Relaxed structures: P63/mmc Ti2GaC(0001) on Pbcn BiVO4(010)

10 cells of Ti2GaC(0001) on 3 of BiVO4(010), with [1-100] along [001]; the film is strained by −1.0% and −1.8% in the plane and +0.9% along its normal. The learned potential PET-MAD placed the film on the substrate, for up to three pairs of terminations. DFT then relaxed up to 6 Å on each side of the interface, with the rest of the substrate held and the rest of the film rigid, and the same atoms of each slab alone.

The interface (24 Bi, 20 C, 20 Ga, 96 O, 40 Ti and 24 V atoms), relaxed in r2SCAN+rVV10:
224
Lattice="0 5.2567 0 -15.0413 0 0 0 0 50.4" pbc="T T F"
O -11.775 0.197 7.378
O -6.762 0.197 7.378
O -1.748 0.197 7.378
O -13.301 2.43 7.385
O -8.287 2.43 7.385
O -3.273 2.43 7.385
V -12.535 1.311 8.334
V -7.521 1.311 8.334
V -2.508 1.311 8.334
Bi -10.027 3.939 8.353
Bi -5.013 3.939 8.353
Bi 0.001 3.939 8.353
O -11.254 2.207 9.246
O -6.24 2.207 9.246
O -1.226 2.207 9.246
O -13.811 0.415 9.252
O -8.797 0.415 9.252
O -3.784 0.415 9.252
O -13.842 3.08 10.097
O -8.829 3.08 10.097
O -3.815 3.08 10.097
O -11.226 4.799 10.095
O -6.212 4.799 10.095
O -1.198 4.799 10.095
V -12.535 3.944 10.935
V -7.521 3.944 10.935
V -2.508 3.944 10.935
Bi -10.028 1.316 11.045
Bi -5.014 1.316 11.045
Bi 0 1.316 11.045
O -11.82 2.84 11.968
O -6.806 2.84 11.968
O -1.792 2.84 11.968
O -13.249 5.048 11.969
O -8.235 5.048 11.969
O -3.222 5.048 11.969
O -10.765 0.214 13.324
O -5.751 0.214 13.324
O -0.737 0.214 13.324
O -14.304 2.415 13.324
O -9.29 2.415 13.324
O -4.276 2.415 13.324
Bi -12.534 3.942 14.219
Bi -7.521 3.942 14.219
Bi -2.507 3.942 14.219
V -10.027 1.314 14.372
V -5.014 1.314 14.372
V 0 1.314 14.372
O -13.762 0.438 15.227
O -8.749 0.438 15.227
O -3.735 0.438 15.227
O -11.306 2.19 15.227
O -6.293 2.19 15.227
O -1.279 2.19 15.227
O -13.762 3.066 16.037
O -8.749 3.066 16.037
O -3.735 3.066 16.037
O -11.306 4.819 16.037
O -6.293 4.819 16.037
O -1.279 4.819 16.037
V -10.027 3.942 16.892
V -5.014 3.942 16.892
V 0 3.942 16.892
Bi -12.534 1.314 17.045
Bi -7.521 1.314 17.045
Bi -2.507 1.314 17.045
O -10.765 2.842 17.94
O -5.751 2.842 17.94
O -0.737 2.842 17.94
O -14.304 5.043 17.94
O -9.29 5.043 17.94
O -4.276 5.043 17.94
O -11.797 0.214 19.287
O -6.783 0.214 19.287
O -1.77 0.214 19.287
O -13.272 2.415 19.287
O -8.258 2.415 19.287
O -3.244 2.415 19.287
Bi -10.027 3.942 20.182
Bi -5.014 3.942 20.182
Bi 0 3.942 20.182
V -12.534 1.314 20.334
V -7.521 1.314 20.334
V -2.507 1.314 20.334
O -13.813 0.438 21.19
O -8.799 0.438 21.19
O -3.786 0.438 21.19
O -11.256 2.19 21.19
O -6.242 2.19 21.19
O -1.228 2.19 21.19
O -13.813 3.066 21.999
O -8.799 3.066 21.999
O -3.786 3.066 21.999
O -11.256 4.819 21.999
O -6.242 4.819 21.999
O -1.228 4.819 21.999
V -12.534 3.942 22.855
V -7.521 3.942 22.855
V -2.507 3.942 22.855
Bi -10.027 1.314 23.008
Bi -5.014 1.314 23.008
Bi 0 1.314 23.008
O -11.797 2.842 23.902
O -6.783 2.842 23.902
O -1.77 2.842 23.902
O -13.272 5.043 23.902
O -8.258 5.043 23.902
O -3.244 5.043 23.902
O -5.783 0.168 24.987
O -4.3 2.378 25.239
O -0.73 0.023 25.449
O -10.676 0.068 25.438
O -9.22 2.312 25.36
O -14.245 2.299 25.48
Bi -2.525 3.949 26.03
V -5.122 1.199 26.122
Bi -7.681 3.836 26.104
Bi -12.81 3.785 26.258
V -10.154 1.314 26.392
V -0.185 1.278 26.499
O -6.628 2.05 26.764
O -3.95 0.242 26.911
O -11.579 2.141 26.918
O -1.542 2.093 27.044
O -9.177 0.554 27.724
O -14.315 0.487 27.763
O -8.831 3.23 28.029
O -14.096 3.264 28.149
O -6.435 4.854 28.144
O -1.6 4.589 28.277
O -11.332 4.416 28.493
O -4.73 2.748 28.616
Bi -7.395 1.518 28.763
V -9.775 4.409 29.004
V -0.054 4.414 28.997
Bi -3.086 0.682 29.354
Bi -12.588 1.726 29.423
V -5.338 4.076 29.357
O -8.68 0.338 30.446
O -14.42 0.358 30.42
O -0.795 3.23 30.523
O -6.752 3.267 30.546
O -5.603 0.546 30.636
O -9.949 3.185 30.59
Ti -2.369 2.377 31.733
Ti -5.51 2.243 31.802
Ti -14.524 2.268 31.754
Ti -8.528 2.305 31.807
Ti -9.932 4.874 31.833
Ti -6.978 4.899 31.818
Ti -0.909 4.863 31.769
Ti -13.011 4.962 31.823
Ti -11.401 2.355 31.868
Ti -4.06 4.958 31.872
C -0.957 1.423 32.922
C -2.46 4.056 32.94
C -12.986 1.409 32.977
C -9.97 1.416 33.003
C -6.987 1.424 32.995
C -3.951 1.43 32.96
C -14.484 4.042 32.961
C -8.485 4.031 33.013
C -5.491 4.049 33.029
C -11.494 4.054 32.995
Ti -14.503 0.547 34.128
Ti -11.483 0.539 34.136
Ti -2.442 0.548 34.087
Ti -13.004 3.154 34.115
Ti -3.948 3.166 34.105
Ti -0.95 3.168 34.125
Ti -8.476 0.542 34.154
Ti -5.476 0.558 34.174
Ti -9.986 3.167 34.185
Ti -6.984 3.166 34.155
Ga -14.497 2.287 36.319
Ga -11.489 2.287 36.319
Ga -8.48 2.287 36.319
Ga -5.472 2.287 36.319
Ga -2.464 2.287 36.319
Ga -12.993 4.915 36.319
Ga -9.985 4.915 36.319
Ga -6.976 4.915 36.319
Ga -3.968 4.915 36.319
Ga -0.96 4.915 36.319
Ti -14.499 0.538 38.488
Ti -11.49 0.538 38.488
Ti -8.482 0.538 38.488
Ti -5.474 0.538 38.488
Ti -2.466 0.538 38.488
Ti -12.994 3.167 38.488
Ti -9.986 3.167 38.488
Ti -6.978 3.167 38.488
Ti -3.97 3.167 38.488
Ti -0.962 3.167 38.488
C -12.994 1.415 39.64
C -9.986 1.415 39.64
C -6.978 1.415 39.64
C -3.97 1.415 39.64
C -0.961 1.415 39.64
C -14.498 4.043 39.64
C -11.49 4.043 39.64
C -8.482 4.043 39.64
C -5.474 4.043 39.64
C -2.465 4.043 39.64
Ti -14.498 2.293 40.807
Ti -11.49 2.293 40.807
Ti -8.482 2.293 40.807
Ti -5.473 2.293 40.807
Ti -2.465 2.293 40.807
Ti -12.994 4.922 40.807
Ti -9.986 4.922 40.807
Ti -6.977 4.922 40.807
Ti -3.969 4.922 40.807
Ti -0.961 4.922 40.807
Ga -14.495 0.543 42.952
Ga -11.487 0.543 42.952
Ga -8.478 0.543 42.952
Ga -5.47 0.543 42.952
Ga -2.462 0.543 42.952
Ga -12.991 3.171 42.952
Ga -9.983 3.171 42.952
Ga -6.974 3.171 42.952
Ga -3.966 3.171 42.952
Ga -0.958 3.171 42.952

The strained slab of P63/mmc Ti2GaC(0001) alone (20 C, 20 Ga and 40 Ti atoms), relaxed in r2SCAN+rVV10:
80
Lattice="0 5.2567 0 -15.0413 0 0 0 0 25.6" pbc="T T F"
Ti -14.531 2.291 7.226
Ti -11.523 2.291 7.226
Ti -8.515 2.291 7.226
Ti -5.507 2.291 7.226
Ti -2.498 2.291 7.226
Ti -13.027 4.919 7.226
Ti -10.019 4.919 7.226
Ti -7.011 4.919 7.226
Ti -4.003 4.919 7.226
Ti -0.994 4.919 7.226
C -13.027 1.412 8.365
C -10.019 1.412 8.365
C -7.011 1.412 8.365
C -4.003 1.412 8.365
C -0.994 1.412 8.365
C -14.531 4.04 8.365
C -11.523 4.04 8.365
C -8.515 4.04 8.365
C -5.507 4.04 8.365
C -2.498 4.04 8.365
Ti -14.531 0.535 9.534
Ti -11.523 0.535 9.534
Ti -8.515 0.535 9.534
Ti -5.507 0.535 9.534
Ti -2.498 0.535 9.534
Ti -13.027 3.163 9.534
Ti -10.019 3.163 9.534
Ti -7.011 3.163 9.534
Ti -4.003 3.163 9.534
Ti -0.994 3.163 9.534
Ga -14.531 2.278 11.73
Ga -11.523 2.278 11.73
Ga -8.514 2.278 11.73
Ga -5.506 2.278 11.73
Ga -2.498 2.278 11.73
Ga -13.027 4.906 11.73
Ga -10.018 4.906 11.73
Ga -7.01 4.906 11.73
Ga -4.002 4.906 11.73
Ga -0.994 4.906 11.73
Ti -14.533 0.53 13.899
Ti -11.524 0.53 13.899
Ti -8.516 0.53 13.899
Ti -5.508 0.53 13.899
Ti -2.5 0.53 13.899
Ti -13.028 3.158 13.899
Ti -10.02 3.158 13.899
Ti -7.012 3.158 13.899
Ti -4.004 3.158 13.899
Ti -0.995 3.158 13.899
C -13.028 1.406 15.051
C -10.02 1.406 15.051
C -7.012 1.406 15.051
C -4.004 1.406 15.051
C -0.995 1.406 15.051
C -14.532 4.035 15.051
C -11.524 4.035 15.051
C -8.516 4.035 15.051
C -5.508 4.035 15.051
C -2.499 4.035 15.051
Ti -14.532 2.285 16.218
Ti -11.524 2.285 16.218
Ti -8.515 2.285 16.218
Ti -5.507 2.285 16.218
Ti -2.499 2.285 16.218
Ti -13.028 4.913 16.218
Ti -10.02 4.913 16.218
Ti -7.011 4.913 16.218
Ti -4.003 4.913 16.218
Ti -0.995 4.913 16.218
Ga -14.529 0.534 18.363
Ga -11.521 0.534 18.363
Ga -8.512 0.534 18.363
Ga -5.504 0.534 18.363
Ga -2.496 0.534 18.363
Ga -13.025 3.163 18.363
Ga -10.017 3.163 18.363
Ga -7.008 3.163 18.363
Ga -4 3.163 18.363
Ga -0.992 3.163 18.363
